Relaxed crystal structures

URhGa5 (P4/mmm), relaxed in r2SCAN:
{"group": "P4/mmm", "cell": {"a": 4.29, "c": 6.878}, "sites": [["U", "1a", 0, 0, 0], ["Rh", "1b", 0, 0, 0.5], ["Ga", "1c", 0.5, 0.5, 0], ["Ga", "4i", 0, 0.5, 0.3041]]}

RuRhGa2 (Fm-3m), relaxed in r2SCAN:
{"group": "Fm-3m", "cell": {"a": 5.991}, "sites": [["Ru", "4a", 0, 0, 0], ["Rh", "4b", 0.5, 0.5, 0.5], ["Ga", "8c", 0.25, 0.25, 0.25]]}

RuRh4Ga5 (R-3m), relaxed in r2SCAN:
{"group": "R-3m", "cell": {"a": 4.241, "c": 25.964}, "sites": [["Ru", "3a", 0, 0, 0], ["Rh", "6c", 0, 0, 0.1993], ["Rh", "6c", 0, 0, 0.4012], ["Ga", "6c", 0, 0, 0.0991], ["Ga", "6c", 0, 0, 0.3006], ["Ga", "3b", 0, 0, 0.5]]}

PtGa (Pm-3m), relaxed in r2SCAN:
{"group": "Pm-3m", "cell": {"a": 3.096}, "sites": [["Pt", "1a", 0, 0, 0], ["Ga", "1b", 0.5, 0.5, 0.5]]}

RuRh4Ga5 (C2/m), relaxed in r2SCAN:
{"group": "C2/m", "cell": {"a": 12.732, "b": 4.239, "c": 5.192, "beta": 105.88}, "sites": [["Ru", "2a", 0, 0, 0], ["Rh", "4i", 0.2004, 0, 0.8006], ["Rh", "4i", 0.398, 0, 0.5949], ["Ga", "2c", 0, 0, 0.5], ["Ga", "4i", 0.1987, 0, 0.2978], ["Ga", "4i", 0.4016, 0, 0.0989]]}

RuRh4Ga5 (C2/m), relaxed in PBE:
{"group": "C2/m", "cell": {"a": 12.867, "b": 4.285, "c": 5.249, "beta": 105.88}, "sites": [["Ru", "2a", 0, 0, 0], ["Rh", "4i", 0.2003, 0, 0.8005], ["Rh", "4i", 0.398, 0, 0.5951], ["Ga", "2c", 0, 0, 0.5], ["Ga", "4i", 0.1987, 0, 0.2977], ["Ga", "4i", 0.4016, 0, 0.0989]]}

RuRh4Ga5 (P4/m), relaxed in r2SCAN:
{"group": "P4/m", "cell": {"a": 6.696, "c": 3.008}, "sites": [["Ru", "1a", 0, 0, 0], ["Rh", "4j", 0.2004, 0.4066, 0], ["Ga", "4k", 0.2948, 0.0996, 0.5], ["Ga", "1d", 0.5, 0.5, 0.5]]}

RuRh3Ga4 (Im-3m), relaxed in r2SCAN:
{"group": "Im-3m", "cell": {"a": 5.995}, "sites": [["Ru", "2a", 0, 0, 0], ["Rh", "6b", 0, 0.5, 0.5], ["Ga", "8c", 0.25, 0.25, 0.25]]}

RuRh7Ga8 (Pm-3m), relaxed in r2SCAN:
{"group": "Pm-3m", "cell": {"a": 6}, "sites": [["Ru", "1a", 0, 0, 0], ["Rh", "1b", 0.5, 0.5, 0.5], ["Rh", "3c", 0, 0.5, 0.5], ["Rh", "3d", 0.5, 0, 0], ["Ga", "8g", 0.2485, 0.2485, 0.2485]]}

RuRh4Ga5 (C2/m), relaxed in r2SCAN:
{"group": "C2/m", "cell": {"a": 8.478, "b": 5.996, "c": 10.815, "beta": 101.31}, "sites": [["Ru", "4i", 0.7999, 0, 0.1997], ["Rh", "2a", 0, 0, 0], ["Rh", "2b", 0, 0.5, 0], ["Rh", "4i", 0.3006, 0, 0.201], ["Rh", "4i", 0.6001, 0, 0.4033], ["Rh", "4i", 0.1012, 0, 0.4014], ["Ga", "4e", 0.25, 0.25, 0], ["Ga", "8j", 0.0501, 0.2503, 0.1999], ["Ga", "8j", 0.8496, 0.2478, 0.3979]]}
